Relaxed surfaces of ZnAlON (Pmn21)

Miller indices refer to the conventional cell with roughly a = 3.2 Å, b = 5.5 Å, c = 5.1 Å. A slab's termination, or an adsorbate's site, needn't be the most stable one. Unless it was free, the lattice is the bulk crystal's, which may come from another functional.

A (110) slab (8 Al, 8 N, 8 O and 8 Zn atoms), relaxed in r2SCAN+rVV10:
32
Lattice="5.0864 0 0 0 6.3108 0 0 0 23.1185" pbc="T T F"
N 0.698 2.639 7.015
O 0.532 6.006 7.082
Al 2.414 2.722 7.332
Zn 2.401 6.011 7.294
Zn 0.031 4.269 7.687
O 3.094 4.271 7.814
Al 0.033 1.193 7.893
N 3.254 1.262 8.019
N 0.7 1.075 9.692
Al 2.56 1.153 9.794
O 0.537 4.432 9.782
Zn 2.545 4.424 9.835
Zn 0.04 2.694 10.557
O 3.077 2.681 10.6
Al 0.032 5.933 10.643
N 3.249 6.01 10.72
N 0.706 5.833 12.399
O 0.534 2.851 12.519
Al 2.575 5.911 12.476
Zn 2.583 2.839 12.562
Zn 0.001 1.109 13.283
O 3.08 1.101 13.337
Al 0.017 4.379 13.324
N 3.243 4.458 13.426
N 0.711 4.271 15.1
Al 2.576 4.34 15.225
O 0.551 1.262 15.304
Zn 2.574 1.263 15.431
Al 4.957 2.811 15.786
Zn 4.944 5.832 15.824
O 3.075 5.838 16.037
N 3.241 2.894 16.103

A (100) slab (8 Al, 8 N, 8 O and 8 Zn atoms), relaxed in r2SCAN+rVV10:
32
Lattice="5.0864 0 0 0 5.4777 0 0 0 24.9087" pbc="T T F"
O 3.114 2.232 6.937
N 0.713 0.385 6.987
Zn 5.012 2.085 7.057
Al 2.436 0.661 7.227
O 0.519 3.32 8.503
Zn 2.547 3.34 8.458
Al 0.031 5.061 8.494
N 3.248 5.161 8.544
N 0.69 0.343 10.106
Al 2.559 0.446 10.132
Zn 0.02 2.192 10.089
O 3.058 2.193 10.076
O 0.519 3.3 11.67
Zn 2.561 3.293 11.659
Al 0.018 5.045 11.665
N 3.236 5.136 11.677
N 0.692 0.342 13.232
Al 2.561 0.432 13.244
Zn 0.017 2.185 13.249
O 3.062 2.178 13.239
O 0.514 3.284 14.833
Zn 2.563 3.286 14.82
Al 0.015 5.031 14.777
N 3.233 5.135 14.803
N 0.705 0.316 16.365
Al 2.574 0.417 16.415
O 3.062 2.158 16.405
Zn 0.004 2.137 16.451
Al 4.98 4.817 17.682
Zn 2.469 3.392 17.852
N 3.256 5.093 17.922
O 0.57 3.246 17.972

A (010) slab (12 Al, 12 N, 12 O and 12 Zn atoms), relaxed in r2SCAN+rVV10 with the first 24 atoms held:
48
Lattice="5.0864 0 0 0 6.2678 0 0 0 30.3858" pbc="T T F"
O 3.057 1.567 12.448
O 3.057 4.701 12.448
Zn 0.009 1.567 12.46
Zn 0.009 4.701 12.46
O 0.514 0 13.58
Zn 2.552 0 13.568
O 0.514 3.134 13.58
Zn 2.552 3.134 13.568
Al 0.007 0 15.323
Al 0.007 3.134 15.323
N 3.224 0 15.408
N 3.224 3.134 15.408
N 0.681 1.567 16.097
N 0.681 4.701 16.097
Al 2.551 1.567 16.183
Al 2.551 4.701 16.183
Zn 0.009 1.567 17.938
O 3.057 1.567 17.925
Zn 0.009 4.701 17.938
O 3.057 4.701 17.925
Zn 2.552 0 19.045
Zn 2.552 3.134 19.045
O 0.514 0 19.058
O 0.514 3.134 19.058
O 3.008 1.567 6.951
Zn 4.851 1.567 7.291
O 0.521 0.016 8.095
O 0.521 3.118 8.095
Zn 2.416 0.192 8.152
Zn 2.416 2.942 8.152
Al 0.01 3.152 9.814
Al 0.01 6.25 9.814
N 3.219 3.138 9.918
N 3.219 6.264 9.918
N 0.67 1.567 10.621
N 0.676 4.701 10.626
Al 2.54 1.567 10.724
Al 2.541 4.701 10.699
Al 0.028 0.034 20.821
Al 0.028 3.1 20.821
N 3.242 3.152 20.9
N 3.242 6.249 20.9
Al 2.48 1.567 21.414
N 0.708 1.567 21.539
N 0.703 4.701 21.584
Al 2.549 4.701 21.781
Zn 4.82 4.701 23.187
O 3.057 4.701 23.467

A (120) slab (10 Al, 10 N, 10 O and 10 Zn atoms), relaxed in r2SCAN+rVV10 with the first 16 atoms held:
40
Lattice="5.0864 0 0 0 8.3241 0 0 0 23.5752" pbc="T T F"
N 0.681 7.371 9.906
Al 2.551 7.427 9.97
Al 0.007 5.681 10.354
N 3.224 5.738 10.418
O 0.514 2.175 11.104
Zn 2.552 2.167 11.095
O 3.057 0.25 11.282
Zn 0.009 0.258 11.292
N 0.681 5.011 11.968
Al 2.551 5.067 12.033
Al 0.007 3.322 12.416
N 3.224 3.378 12.481
O 0.514 8.139 13.166
Zn 2.552 8.131 13.157
O 3.057 6.214 13.345
Zn 0.009 6.222 13.354
O 0.541 6.888 6.969
O 3.03 4.953 7.133
Zn 2.428 6.753 7.149
Zn 4.867 5.21 7.341
N 0.693 1.414 7.869
Al 2.422 1.381 8.165
Al 0.034 8.075 8.223
N 3.243 8.085 8.325
O 0.517 4.541 9.033
Zn 2.543 4.54 8.987
Zn 0.028 2.623 9.17
O 3.092 2.63 9.204
N 0.693 2.67 14.031
Al 2.554 2.74 14.125
Al 0.02 0.995 14.492
N 3.238 1.047 14.529
Zn 4.969 3.904 15.249
O 0.535 5.727 15.338
O 3.082 3.834 15.42
Zn 2.571 5.674 15.405
Al 2.484 0.161 15.96
N 0.716 0.318 16.047
Al 4.976 7.089 16.289
N 3.247 7.007 16.602

A (010) slab (6 Al, 6 N, 6 O and 6 Zn atoms), relaxed in r2SCAN+rVV10 with the first 8 atoms held:
24
Lattice="3.1339 0 0 0 5.0864 0 0 0 28.6306" pbc="T T F"
O 1.567 3.057 12.448
Zn 1.567 0.009 12.46
O 0 0.514 13.58
Zn 0 2.552 13.568
Al 0 0.007 15.323
N 0 3.224 15.408
N 1.567 0.681 16.097
Al 1.567 2.551 16.183
O 1.567 3.014 6.976
Zn 1.567 4.823 7.298
Zn 0 2.547 8.015
O 0 0.525 8.105
Al 0 0.011 9.881
N 0 3.234 9.923
N 1.567 0.693 10.622
Al 1.567 2.568 10.692
O 1.567 3.058 17.93
Zn 1.567 0.022 17.951
Zn 0 2.526 19.006
O 0 0.506 19.052
Al 0 0.061 20.87
N 0 3.271 20.89
Al 1.567 2.476 21.394
N 1.567 0.722 21.52

A (110) slab (12 Al, 12 N, 12 O and 12 Zn atoms), relaxed in r2SCAN+rVV10 with the first 16 atoms held:
48
Lattice="5.0864 0 0 0 6.3108 0 0 0 28.5589" pbc="T T F"
N 0.681 5.832 12.41
O 0.514 2.869 12.521
Zn 2.552 2.858 12.514
Al 2.551 5.906 12.453
Zn 0.009 1.119 13.324
O 3.057 1.108 13.318
Al 0.007 4.381 13.386
N 3.224 4.456 13.428
N 0.681 4.275 15.131
O 0.514 1.313 15.241
Zn 2.552 1.302 15.234
Al 2.551 4.35 15.173
Zn 0.009 5.873 16.045
O 3.057 5.862 16.038
Al 0.007 2.825 16.106
N 3.224 2.899 16.149
N 0.678 2.641 7.016
O 0.514 6.008 7.081
Al 2.396 2.723 7.324
Zn 2.384 6.013 7.282
Zn 0.015 4.272 7.691
O 3.076 4.273 7.804
Al 0.015 1.194 7.896
N 3.235 1.262 8.011
N 0.68 1.076 9.696
Al 2.54 1.154 9.784
O 0.518 4.437 9.78
Zn 2.524 4.429 9.816
Zn 0.03 2.698 10.571
O 3.061 2.685 10.585
Al 0.016 5.933 10.655
N 3.23 6.011 10.711
N 0.687 2.72 17.848
Al 2.559 2.798 17.904
O 0.518 6.046 17.974
Zn 2.573 6.033 17.988
Zn 5.068 4.302 18.743
Al 5.084 1.266 18.775
O 3.061 4.294 18.779
N 3.223 1.344 18.863
N 0.692 1.158 20.548
Al 2.559 1.226 20.663
O 0.532 4.458 20.754
Zn 2.558 4.459 20.868
Al 4.939 6.008 21.235
Zn 4.927 2.717 21.277
O 3.057 2.723 21.478
N 3.222 6.09 21.543
